Relaxed structures: P63/mmc Cd(0001) on Fm-3m MgO(100)

8 cells of Cd(0001) on 7 of MgO(100), with [11-20] along [011]; the film is strained by +0.3% and −0.7% in the plane and +0.6% along its normal. The learned potential PET-MAD placed the film on the substrate, for up to three pairs of terminations. DFT then relaxed up to 6 Å on each side of the interface, with the rest of the substrate held and the rest of the film rigid, and the same atoms of each slab alone.

The interface (Cd40Mg63O63), relaxed in r2SCAN+rVV10:
166
Lattice="2.9591 0 0 0 20.7135 0 0 0 44.8" pbc="T T F"
Mg 2.956 0 6.889
O 1.477 1.479 6.873
Mg 2.956 2.959 6.889
O 1.477 4.438 6.873
Mg 2.956 5.918 6.889
O 1.477 7.397 6.873
Mg 2.956 8.877 6.889
O 1.477 10.356 6.873
Mg 2.956 11.836 6.889
O 1.477 13.316 6.873
Mg 2.956 14.795 6.889
O 1.477 16.275 6.873
Mg 2.956 17.754 6.889
O 1.477 19.234 6.873
O 2.956 0 8.996
Mg 1.477 1.479 8.977
O 2.956 2.958 8.996
Mg 1.477 4.439 8.977
O 2.956 5.918 8.996
Mg 1.477 7.397 8.977
O 2.956 8.877 8.996
Mg 1.477 10.357 8.977
O 2.956 11.836 8.996
Mg 1.477 13.316 8.977
O 2.956 14.795 8.996
Mg 1.477 16.275 8.977
O 2.956 17.754 8.996
Mg 1.477 19.234 8.977
Mg 2.957 0 11.072
O 1.478 1.479 11.089
Mg 2.957 2.959 11.072
O 1.478 4.438 11.089
Mg 2.957 5.918 11.072
O 1.478 7.397 11.089
Mg 2.957 8.877 11.072
O 1.478 10.356 11.089
Mg 2.957 11.836 11.072
O 1.478 13.315 11.089
Mg 2.957 14.795 11.072
O 1.478 16.274 11.089
Mg 2.957 17.754 11.072
O 1.478 19.233 11.089
O 0 0 13.172
Mg 1.48 1.48 13.172
O 0 2.959 13.172
Mg 1.48 4.439 13.172
O 0 5.918 13.172
Mg 1.48 7.398 13.172
O 0 8.877 13.172
Mg 1.48 10.357 13.172
O 0 11.836 13.172
Mg 1.48 13.316 13.172
O 0 14.795 13.172
Mg 1.48 16.275 13.172
O 0 17.754 13.172
Mg 1.48 19.234 13.172
Mg 0 0 15.264
O 1.48 1.48 15.264
Mg 0 2.959 15.264
O 1.48 4.439 15.264
Mg 0 5.918 15.264
O 1.48 7.398 15.264
Mg 0 8.877 15.264
O 1.48 10.357 15.264
Mg 0 11.836 15.264
O 1.48 13.316 15.264
Mg 0 14.795 15.264
O 1.48 16.275 15.264
Mg 0 17.754 15.264
O 1.48 19.234 15.264
O 0 0 17.357
Mg 1.48 1.48 17.357
O 0 2.959 17.357
Mg 1.48 4.439 17.357
O 0 5.918 17.357
Mg 1.48 7.398 17.357
O 0 8.877 17.357
Mg 1.48 10.357 17.357
O 0 11.836 17.357
Mg 1.48 13.316 17.357
O 0 14.795 17.357
Mg 1.48 16.275 17.357
O 0 17.754 17.357
Mg 1.48 19.234 17.357
O 1.48 1.479 19.457
Mg 0 2.962 19.454
O 1.48 4.438 19.457
Mg 0 5.92 19.457
O 1.48 7.394 19.459
Mg 0 8.879 19.46
O 1.48 10.356 19.457
Mg 0 11.836 19.46
O 1.48 13.316 19.457
Mg 0 14.793 19.459
O 1.48 16.279 19.459
Mg 0 17.753 19.456
O 1.48 19.235 19.456
Mg 0 20.711 19.453
Mg 1.48 1.48 21.55
O 0 2.963 21.556
Mg 1.48 4.439 21.558
O 0 5.906 21.565
Mg 1.48 7.399 21.564
O 0 8.874 21.555
Mg 1.48 10.356 21.567
O 0 11.837 21.561
Mg 1.48 13.315 21.566
O 0 14.798 21.554
Mg 1.48 16.272 21.562
O 0 17.766 21.564
Mg 1.48 19.233 21.556
O 0 20.707 21.556
Mg 0 0.017 23.645
O 1.48 1.478 23.642
Mg 0 2.942 23.646
O 1.48 4.425 23.713
Mg 0 5.93 23.665
O 1.48 7.391 23.663
Mg 0 8.875 23.659
O 1.48 10.351 23.675
Mg 0 11.835 23.668
O 1.48 13.323 23.679
Mg 0 14.797 23.657
O 1.48 16.281 23.659
Mg 0 17.739 23.662
O 1.48 19.244 23.716
Cd 1.482 4.061 26.484
Cd 1.483 19.486 26.452
Cd 0.005 1.411 26.829
Cd 1.481 9.212 26.835
Cd 1.482 14.32 26.804
Cd 0.003 16.911 26.941
Cd 0.002 6.621 26.976
Cd 0.001 11.765 27.074
Cd 1.483 0.568 29.538
Cd 0.004 3.151 29.534
Cd 0.005 18.736 29.547
Cd 1.484 5.701 29.604
Cd 0.003 8.316 29.637
Cd 0.004 13.547 29.646
Cd 1.483 16.135 29.622
Cd 1.482 10.91 29.678
Cd 0.004 1.415 32.33
Cd 1.483 4.004 32.33
Cd 0.004 6.594 32.33
Cd 1.483 9.183 32.33
Cd 0.004 11.772 32.33
Cd 1.483 14.361 32.33
Cd 0.004 16.95 32.33
Cd 1.483 19.54 32.33
Cd 1.482 0.561 35.067
Cd 0.003 3.15 35.067
Cd 1.482 5.739 35.067
Cd 0.003 8.328 35.067
Cd 1.482 10.917 35.067
Cd 0.003 13.507 35.067
Cd 1.482 16.096 35.067
Cd 0.003 18.685 35.067
Cd 2.952 1.417 37.89
Cd 1.472 4.006 37.89
Cd 2.952 6.595 37.89
Cd 1.472 9.185 37.89
Cd 2.952 11.774 37.89
Cd 1.472 14.363 37.89
Cd 2.952 16.952 37.89
Cd 1.472 19.541 37.89

The strained slab of P63/mmc Cd(0001) alone (Cd40), relaxed in r2SCAN+rVV10:
40
Lattice="2.9591 0 0 0 20.7135 0 0 0 25.6" pbc="T T F"
Cd 2.954 1.401 7.315
Cd 1.475 3.99 7.315
Cd 2.954 6.58 7.315
Cd 1.475 9.169 7.315
Cd 2.954 11.758 7.315
Cd 1.475 14.347 7.315
Cd 2.954 16.936 7.315
Cd 1.475 19.526 7.315
Cd 1.481 0.554 10.076
Cd 0.001 3.143 10.076
Cd 1.481 5.732 10.076
Cd 0.001 8.322 10.076
Cd 1.481 10.911 10.076
Cd 0.001 13.5 10.076
Cd 1.481 16.089 10.076
Cd 0.001 18.678 10.076
Cd 0.004 1.404 12.794
Cd 1.484 3.993 12.794
Cd 0.004 6.582 12.794
Cd 1.484 9.171 12.794
Cd 0.004 11.76 12.794
Cd 1.484 14.35 12.794
Cd 0.004 16.939 12.794
Cd 1.484 19.528 12.794
Cd 1.483 0.549 15.531
Cd 0.003 3.138 15.531
Cd 1.483 5.727 15.531
Cd 0.003 8.316 15.531
Cd 1.483 10.906 15.531
Cd 0.003 13.495 15.531
Cd 1.483 16.084 15.531
Cd 0.003 18.673 15.531
Cd 2.952 1.405 18.353
Cd 1.473 3.995 18.353
Cd 2.952 6.584 18.353
Cd 1.473 9.173 18.353
Cd 2.952 11.762 18.353
Cd 1.473 14.351 18.353
Cd 2.952 16.941 18.353
Cd 1.473 19.53 18.353
